Relaxed structures from a DFT study of H2O adsorbed on fluorinated anatase TiO2(101), with 5.2 terminal F and 5.2 bridging F per nm²

They can include metastable forms and reference structures, such as a clean host or a free molecule. Learned potentials proposed many of the starting structures, and made any amorphous part.

A slab (F24H2O85Ti48), relaxed in r2SCAN+rVV10 with the first 42 atoms held:
159
Lattice="11.3252 0 0 0 10.2475 0 0 0 32" pbc="T T F"
F 3.767 3.546 5.002
F 7.538 3.544 5.002
F 11.314 3.545 5
F 1.879 8.669 5.002
F 5.65 8.667 5.001
F 9.429 8.669 5.001
F 3.764 1.224 6.089
F 7.542 1.224 6.09
F 11.317 1.224 6.089
F 1.877 6.347 6.089
F 5.652 6.347 6.089
F 9.429 6.348 6.089
Ti 3.766 3.128 6.697
Ti 7.542 3.128 6.697
Ti 11.317 3.127 6.695
Ti 1.878 8.25 6.697
Ti 5.652 8.25 6.696
Ti 9.428 8.251 6.696
O 1.878 3.411 6.979
O 5.653 3.412 6.982
O 9.428 3.411 6.98
O 3.765 8.535 6.982
O 7.541 8.535 6.98
O 11.316 8.536 6.98
O 3.765 4.921 7.495
O 7.541 4.921 7.494
O 11.316 4.92 7.494
O 1.878 10.044 7.495
O 5.653 10.044 7.493
O 9.428 10.045 7.494
Ti 3.766 0.142 7.724
Ti 7.541 0.141 7.724
Ti 11.317 0.142 7.724
Ti 1.879 5.265 7.725
Ti 5.654 5.265 7.725
Ti 9.43 5.266 7.725
O 3.767 1.957 8.402
O 7.542 1.957 8.403
O 11.316 1.958 8.403
O 1.879 7.081 8.402
O 5.655 7.081 8.403
O 9.43 7.081 8.403
O 1.875 4.924 9.569
O 5.65 4.926 9.568
O 9.427 4.925 9.568
O 3.768 10.049 9.566
O 7.543 10.049 9.567
O 11.317 10.048 9.568
Ti 3.764 1.676 10.264
Ti 7.539 1.676 10.264
Ti 11.313 1.677 10.265
Ti 1.881 6.801 10.265
Ti 5.658 6.798 10.261
Ti 9.43 6.8 10.265
O 1.876 2.02 10.468
O 5.651 2.019 10.468
O 9.427 2.019 10.469
O 3.769 7.141 10.467
O 7.544 7.144 10.469
O 11.319 7.143 10.469
O 3.762 3.508 11.028
O 7.539 3.509 11.023
O 11.314 3.508 11.026
O 1.881 8.632 11.023
O 5.657 8.633 11.025
O 9.432 8.633 11.027
Ti 5.652 3.849 11.231
Ti 1.876 3.855 11.219
Ti 9.425 3.854 11.223
Ti 3.771 8.976 11.219
Ti 7.543 8.981 11.225
Ti 11.319 8.979 11.22
O 3.76 0.587 11.905
O 7.532 0.591 11.906
O 11.312 0.589 11.906
O 1.886 5.712 11.909
O 5.665 5.714 11.905
O 9.436 5.712 11.908
O 1.866 3.554 13.099
O 5.648 3.557 13.096
O 9.419 3.554 13.095
O 0 8.68 13.098
O 3.77 8.676 13.09
O 7.55 8.684 13.096
Ti 3.76 0.283 13.77
Ti 7.532 0.292 13.777
Ti 11.307 0.289 13.775
Ti 1.887 5.413 13.777
Ti 5.667 5.411 13.763
Ti 9.434 5.413 13.776
O 1.87 0.635 13.975
O 5.644 0.633 13.979
O 9.422 0.644 13.968
O 0.002 5.763 13.979
O 3.776 5.757 13.973
O 7.552 5.759 13.984
O 3.754 2.121 14.53
O 11.313 2.12 14.55
O 1.886 7.244 14.544
O 5.664 7.25 14.528
O 9.437 7.247 14.542
O 7.533 2.122 14.555
Ti 1.874 2.46 14.738
Ti 9.42 2.462 14.75
Ti 0 7.588 14.746
Ti 3.779 7.579 14.746
Ti 5.638 2.445 14.78
Ti 7.55 7.593 14.757
O 1.912 4.341 15.437
O 9.469 4.346 15.422
O 5.67 4.351 15.427
O 3.744 9.465 15.423
O 7.53 9.483 15.428
O 11.29 9.477 15.432
O 1.883 2.179 16.62
O 5.598 2.199 16.623
O 9.417 2.198 16.616
O 0.002 7.328 16.614
O 3.798 7.304 16.605
O 7.539 7.338 16.61
Ti 5.702 4.005 17.23
Ti 1.911 4.045 17.269
Ti 9.453 4.043 17.257
Ti 3.783 9.158 17.253
Ti 7.475 9.207 17.27
Ti 11.273 9.17 17.264
O 7.578 4.42 17.442
O 0.018 4.365 17.517
O 1.854 9.513 17.493
O 5.623 9.512 17.492
O 9.396 9.531 17.508
O 3.814 4.325 17.561
O 1.915 5.874 18.002
O 5.677 5.882 18.042
O 9.463 5.891 18.034
O 3.768 0.725 18.053
O 7.484 0.779 18.074
O 11.291 0.77 18.061
Ti 1.8 1.03 18.259
Ti 9.328 1.051 18.334
Ti 0.02 6.165 18.311
Ti 3.817 6.151 18.317
Ti 7.567 6.185 18.3
Ti 5.535 1.036 18.624
F 5.991 2.924 18.906
F 1.905 2.951 18.913
F 9.402 2.966 18.908
F 3.741 8.05 18.906
F 7.538 8.083 18.898
F 11.299 8.076 18.905
F 9.402 0.643 20.033
F 1.931 0.662 20.011
F 3.782 5.687 20.015
F 7.569 5.744 19.996
F 0.059 5.756 20.012
F 5.862 10.226 19.977
O 4.359 1.899 20.33
H 4.103 2.828 20.269
H 3.551 1.405 20.549

A slab (F24H2O85Ti48), relaxed in r2SCAN+rVV10 with the first 42 atoms held:
159
Lattice="11.3252 0 0 0 10.2475 0 0 0 32" pbc="T T F"
F 3.767 3.546 5.002
F 7.538 3.544 5.002
F 11.314 3.545 5
F 1.879 8.669 5.002
F 5.65 8.667 5.001
F 9.429 8.669 5.001
F 3.764 1.224 6.089
F 7.542 1.224 6.09
F 11.317 1.224 6.089
F 1.877 6.347 6.089
F 5.652 6.347 6.089
F 9.429 6.348 6.089
Ti 3.766 3.128 6.697
Ti 7.542 3.128 6.697
Ti 11.317 3.127 6.695
Ti 1.878 8.25 6.697
Ti 5.652 8.25 6.696
Ti 9.428 8.251 6.696
O 1.878 3.411 6.979
O 5.653 3.412 6.982
O 9.428 3.411 6.98
O 3.765 8.535 6.982
O 7.541 8.535 6.98
O 11.316 8.536 6.98
O 3.765 4.921 7.495
O 7.541 4.921 7.494
O 11.316 4.92 7.494
O 1.878 10.044 7.495
O 5.653 10.044 7.493
O 9.428 10.045 7.494
Ti 3.766 0.142 7.724
Ti 7.541 0.141 7.724
Ti 11.317 0.142 7.724
Ti 1.879 5.265 7.725
Ti 5.654 5.265 7.725
Ti 9.43 5.266 7.725
O 3.767 1.957 8.402
O 7.542 1.957 8.403
O 11.316 1.958 8.403
O 1.879 7.081 8.402
O 5.655 7.081 8.403
O 9.43 7.081 8.403
O 1.876 4.924 9.569
O 5.65 4.925 9.569
O 9.427 4.925 9.566
O 3.768 10.049 9.567
O 7.543 10.049 9.568
O 11.318 10.048 9.567
Ti 3.764 1.675 10.264
Ti 7.539 1.676 10.264
Ti 11.314 1.677 10.265
Ti 1.881 6.801 10.266
Ti 5.658 6.797 10.261
Ti 9.43 6.802 10.265
O 1.877 2.021 10.468
O 5.65 2.02 10.468
O 9.427 2.019 10.468
O 3.77 7.141 10.468
O 7.544 7.144 10.47
O 11.319 7.143 10.469
O 3.763 3.508 11.03
O 7.538 3.509 11.023
O 11.315 3.509 11.026
O 1.881 8.632 11.023
O 5.657 8.632 11.025
O 9.432 8.633 11.027
Ti 5.651 3.849 11.232
Ti 1.877 3.857 11.219
Ti 9.425 3.854 11.219
Ti 3.771 8.976 11.221
Ti 7.542 8.981 11.226
Ti 11.319 8.98 11.219
O 3.762 0.587 11.906
O 7.529 0.593 11.907
O 11.313 0.589 11.906
O 1.888 5.713 11.909
O 5.663 5.712 11.908
O 9.437 5.713 11.904
O 1.868 3.556 13.098
O 5.65 3.554 13.103
O 9.415 3.554 13.09
O 0.001 8.681 13.096
O 3.771 8.676 13.092
O 7.549 8.686 13.096
Ti 3.759 0.281 13.771
Ti 7.531 0.295 13.778
Ti 11.308 0.292 13.774
Ti 1.888 5.414 13.779
Ti 5.666 5.41 13.767
Ti 9.434 5.418 13.772
O 1.872 0.634 13.976
O 5.644 0.638 13.983
O 9.42 0.649 13.965
O 0.003 5.767 13.974
O 3.776 5.757 13.976
O 7.55 5.759 13.982
O 3.756 2.122 14.526
O 11.315 2.122 14.544
O 1.888 7.245 14.547
O 5.663 7.248 14.53
O 9.436 7.248 14.54
O 7.529 2.122 14.572
Ti 1.875 2.464 14.736
Ti 9.421 2.468 14.741
Ti 0.001 7.589 14.742
Ti 5.635 2.45 14.783
Ti 3.78 7.579 14.753
Ti 7.548 7.593 14.757
O 1.912 4.342 15.437
O 5.667 4.349 15.436
O 9.471 4.353 15.41
O 3.751 9.463 15.425
O 7.526 9.481 15.424
O 11.286 9.479 15.428
O 1.895 2.181 16.614
O 5.572 2.203 16.641
O 9.436 2.212 16.608
O 0.002 7.329 16.612
O 3.799 7.302 16.611
O 7.538 7.338 16.608
Ti 5.706 4.026 17.247
Ti 9.457 4.058 17.247
Ti 1.913 4.048 17.275
Ti 3.776 9.159 17.257
Ti 7.478 9.215 17.268
Ti 11.274 9.166 17.26
O 7.585 4.453 17.41
O 0.014 4.393 17.491
O 1.849 9.511 17.49
O 5.621 9.522 17.514
O 9.398 9.52 17.513
O 3.81 4.327 17.578
O 3.755 0.723 18.034
O 7.5 0.793 17.993
O 1.917 5.877 18.013
O 9.464 5.905 18.045
O 11.287 0.768 18.054
O 5.675 5.88 18.05
Ti 1.794 1.04 18.252
Ti 9.332 1.06 18.308
Ti 0.019 6.172 18.315
Ti 3.811 6.154 18.332
Ti 7.573 6.197 18.296
Ti 5.536 1.085 18.532
F 6.121 2.933 18.889
F 1.794 2.955 18.894
F 9.396 2.981 18.892
F 3.736 8.064 18.908
F 7.528 8.092 18.899
F 11.307 8.078 18.909
F 5.947 0.18 19.983
F 1.95 0.676 20.003
F 9.359 0.669 20.015
F 0.057 5.749 20.013
F 3.788 5.748 20.039
F 7.564 5.742 19.992
O 4.246 2.087 20.079
H 3.536 1.542 20.459
H 4.739 2.49 20.803

A slab (F24H2O85Ti48), relaxed in r2SCAN+rVV10 with the first 42 atoms held:
159
Lattice="11.3252 0 0 0 10.2475 0 0 0 32" pbc="T T F"
F 3.767 3.546 5.002
F 7.538 3.544 5.002
F 11.314 3.545 5
F 1.879 8.669 5.002
F 5.65 8.667 5.001
F 9.429 8.669 5.001
F 3.764 1.224 6.089
F 7.542 1.224 6.09
F 11.317 1.224 6.089
F 1.877 6.347 6.089
F 5.652 6.347 6.089
F 9.429 6.348 6.089
Ti 3.766 3.128 6.697
Ti 7.542 3.128 6.697
Ti 11.317 3.127 6.695
Ti 1.878 8.25 6.697
Ti 5.652 8.25 6.696
Ti 9.428 8.251 6.696
O 1.878 3.411 6.979
O 5.653 3.412 6.982
O 9.428 3.411 6.98
O 3.765 8.535 6.982
O 7.541 8.535 6.98
O 11.316 8.536 6.98
O 3.765 4.921 7.495
O 7.541 4.921 7.494
O 11.316 4.92 7.494
O 1.878 10.044 7.495
O 5.653 10.044 7.493
O 9.428 10.045 7.494
Ti 3.766 0.142 7.724
Ti 7.541 0.141 7.724
Ti 11.317 0.142 7.724
Ti 1.879 5.265 7.725
Ti 5.654 5.265 7.725
Ti 9.43 5.266 7.725
O 3.767 1.957 8.402
O 7.542 1.957 8.403
O 11.316 1.958 8.403
O 1.879 7.081 8.402
O 5.655 7.081 8.403
O 9.43 7.081 8.403
O 1.878 4.925 9.568
O 5.653 4.924 9.568
O 9.428 4.925 9.568
O 3.767 10.049 9.568
O 7.54 10.049 9.568
O 11.316 10.049 9.566
Ti 3.766 1.676 10.264
Ti 7.541 1.676 10.264
Ti 11.316 1.678 10.264
Ti 1.879 6.8 10.265
Ti 5.654 6.799 10.265
Ti 9.429 6.8 10.265
O 1.879 2.02 10.468
O 5.654 2.02 10.467
O 9.428 2.02 10.468
O 3.767 7.142 10.468
O 7.541 7.142 10.469
O 11.317 7.142 10.468
O 3.767 3.509 11.027
O 7.541 3.509 11.027
O 11.316 3.509 11.026
O 1.879 8.633 11.022
O 5.654 8.632 11.026
O 9.429 8.633 11.023
Ti 1.879 3.855 11.223
Ti 5.654 3.854 11.223
Ti 9.428 3.855 11.223
Ti 3.767 8.978 11.222
Ti 7.541 8.978 11.224
Ti 11.317 8.979 11.218
O 3.768 0.589 11.907
O 7.539 0.59 11.907
O 11.316 0.589 11.904
O 1.88 5.713 11.907
O 5.654 5.71 11.908
O 9.428 5.713 11.907
O 1.879 3.556 13.096
O 5.654 3.553 13.099
O 9.429 3.556 13.095
O 3.764 8.68 13.094
O 7.543 8.682 13.095
O 11.318 8.678 13.09
Ti 3.766 0.286 13.773
Ti 7.542 0.286 13.772
Ti 11.316 0.291 13.772
Ti 1.88 5.412 13.776
Ti 5.654 5.407 13.776
Ti 9.428 5.412 13.775
O 1.88 0.637 13.976
O 5.654 0.636 13.979
O 9.427 0.638 13.974
O 3.767 5.756 13.978
O 7.541 5.754 13.98
O 11.317 5.762 13.974
O 3.767 2.122 14.542
O 7.54 2.123 14.541
O 11.316 2.122 14.541
O 1.882 7.245 14.546
O 5.654 7.247 14.519
O 9.427 7.245 14.542
Ti 1.88 2.462 14.75
Ti 11.316 7.587 14.741
Ti 5.654 2.459 14.752
Ti 9.427 2.462 14.751
Ti 3.771 7.581 14.75
Ti 7.538 7.578 14.755
O 1.881 4.349 15.43
O 5.651 4.347 15.44
O 9.43 4.349 15.429
O 3.771 9.467 15.429
O 7.538 9.47 15.431
O 11.312 9.473 15.417
O 1.883 2.197 16.61
O 5.656 2.188 16.618
O 9.423 2.197 16.61
O 3.806 7.308 16.611
O 7.508 7.31 16.608
O 11.316 7.324 16.605
Ti 1.881 4.05 17.264
Ti 5.659 4.029 17.27
Ti 9.42 4.051 17.263
Ti 7.547 9.142 17.254
Ti 3.762 9.156 17.259
Ti 11.315 9.168 17.251
O 3.772 4.379 17.523
O 7.536 4.377 17.516
O 11.315 4.372 17.513
O 1.871 9.52 17.469
O 5.655 9.456 17.55
O 9.433 9.513 17.48
O 3.775 0.75 18.026
O 7.534 0.749 18.03
O 11.315 0.766 18.039
O 1.879 5.887 18.012
O 9.426 5.887 18.017
O 5.658 5.871 18.087
Ti 1.876 1.044 18.309
Ti 5.658 1.022 18.326
Ti 9.425 1.044 18.314
Ti 3.769 6.169 18.342
Ti 11.31 6.168 18.312
Ti 7.531 6.159 18.394
F 1.883 2.947 18.905
F 5.654 2.919 18.92
F 9.422 2.948 18.904
F 7.697 8.05 18.904
F 3.596 8.07 18.892
F 11.319 8.079 18.896
F 1.899 0.61 20.005
F 5.655 0.563 20.029
F 9.412 0.616 20.009
F 7.642 5.608 20.038
F 3.697 5.727 20.038
F 11.321 5.761 20.011
O 5.719 7.679 20.663
H 5.737 8.63 20.811
H 5.024 7.349 21.239

A slab (F24H2O85Ti48), relaxed in r2SCAN+rVV10 with the first 42 atoms held:
159
Lattice="11.3252 0 0 0 10.2475 0 0 0 32" pbc="T T F"
F 3.767 3.546 5.002
F 7.538 3.544 5.002
F 11.314 3.545 5
F 1.879 8.669 5.002
F 5.65 8.667 5.001
F 9.429 8.669 5.001
F 3.764 1.224 6.089
F 7.542 1.224 6.09
F 11.317 1.224 6.089
F 1.877 6.347 6.089
F 5.652 6.347 6.089
F 9.429 6.348 6.089
Ti 3.766 3.128 6.697
Ti 7.542 3.128 6.697
Ti 11.317 3.127 6.695
Ti 1.878 8.25 6.697
Ti 5.652 8.25 6.696
Ti 9.428 8.251 6.696
O 1.878 3.411 6.979
O 5.653 3.412 6.982
O 9.428 3.411 6.98
O 3.765 8.535 6.982
O 7.541 8.535 6.98
O 11.316 8.536 6.98
O 3.765 4.921 7.495
O 7.541 4.921 7.494
O 11.316 4.92 7.494
O 1.878 10.044 7.495
O 5.653 10.044 7.493
O 9.428 10.045 7.494
Ti 3.766 0.142 7.724
Ti 7.541 0.141 7.724
Ti 11.317 0.142 7.724
Ti 1.879 5.265 7.725
Ti 5.654 5.265 7.725
Ti 9.43 5.266 7.725
O 3.767 1.957 8.402
O 7.542 1.957 8.403
O 11.316 1.958 8.403
O 1.879 7.081 8.402
O 5.655 7.081 8.403
O 9.43 7.081 8.403
O 1.878 4.925 9.568
O 5.653 4.925 9.568
O 9.429 4.925 9.566
O 3.767 10.048 9.568
O 7.54 10.048 9.568
O 11.316 10.049 9.567
Ti 3.766 1.675 10.265
Ti 7.541 1.676 10.264
Ti 11.317 1.676 10.264
Ti 1.879 6.8 10.264
Ti 5.654 6.8 10.265
Ti 9.429 6.801 10.265
O 1.879 2.019 10.469
O 5.653 2.018 10.469
O 9.429 2.018 10.468
O 3.767 7.144 10.467
O 7.541 7.144 10.468
O 11.317 7.144 10.468
O 3.767 3.508 11.025
O 7.541 3.509 11.022
O 11.317 3.509 11.023
O 1.879 8.633 11.026
O 5.654 8.632 11.027
O 9.429 8.633 11.026
Ti 1.879 3.853 11.224
Ti 5.654 3.854 11.222
Ti 9.429 3.854 11.219
Ti 3.766 8.978 11.222
Ti 7.541 8.979 11.222
Ti 11.317 8.979 11.222
O 3.766 0.586 11.908
O 7.54 0.589 11.907
O 11.318 0.589 11.907
O 1.881 5.714 11.907
O 5.652 5.713 11.908
O 9.429 5.713 11.905
O 1.877 3.558 13.095
O 5.656 3.555 13.095
O 9.428 3.554 13.09
O 3.766 8.677 13.099
O 7.542 8.68 13.096
O 11.316 8.68 13.095
Ti 3.766 0.283 13.775
Ti 7.541 0.288 13.775
Ti 11.318 0.288 13.775
Ti 1.879 5.41 13.772
Ti 5.655 5.41 13.774
Ti 9.43 5.414 13.773
O 1.88 0.63 13.98
O 5.654 0.631 13.978
O 9.429 0.638 13.974
O 3.767 5.76 13.979
O 7.541 5.76 13.976
O 11.318 5.761 13.974
O 3.767 2.123 14.519
O 7.538 2.121 14.546
O 11.319 2.121 14.542
O 1.88 7.246 14.541
O 5.653 7.245 14.543
O 9.429 7.245 14.541
Ti 9.43 2.462 14.741
Ti 7.541 7.585 14.749
Ti 1.883 2.454 14.756
Ti 5.649 2.456 14.75
Ti 3.767 7.583 14.752
Ti 11.319 7.585 14.75
O 1.882 4.346 15.432
O 5.649 4.343 15.43
O 9.433 4.349 15.418
O 3.77 9.47 15.44
O 7.54 9.473 15.43
O 11.316 9.473 15.428
O 1.913 2.186 16.608
O 5.615 2.184 16.611
O 9.431 2.2 16.605
O 3.764 7.311 16.618
O 7.538 7.32 16.61
O 11.323 7.32 16.609
Ti 1.873 4.017 17.255
Ti 5.658 4.032 17.26
Ti 9.431 4.043 17.251
Ti 0 9.173 17.262
Ti 3.761 9.152 17.27
Ti 7.54 9.172 17.264
O 7.549 4.395 17.47
O 11.313 4.389 17.48
O 1.885 9.499 17.515
O 5.65 9.502 17.523
O 9.431 9.495 17.512
O 3.765 4.331 17.551
O 7.542 0.762 18.013
O 11.32 0.763 18.016
O 1.887 5.872 18.03
O 5.645 5.873 18.026
O 9.431 5.889 18.039
O 3.763 0.746 18.085
Ti 5.652 1.043 18.34
Ti 9.436 1.043 18.311
Ti 3.763 6.145 18.327
Ti 7.544 6.167 18.31
Ti 11.32 6.168 18.314
Ti 1.89 1.034 18.394
F 1.721 2.925 18.904
F 5.822 2.945 18.892
F 9.427 2.955 18.896
F 3.768 8.043 18.92
F 7.538 8.07 18.906
F 11.324 8.071 18.904
F 1.777 0.479 20.037
F 5.721 0.604 20.038
F 9.426 0.636 20.011
F 0.009 5.738 20.009
F 3.765 5.689 20.03
F 7.523 5.733 20.005
O 3.696 2.534 20.659
H 3.68 3.483 20.821
H 4.391 2.194 21.23
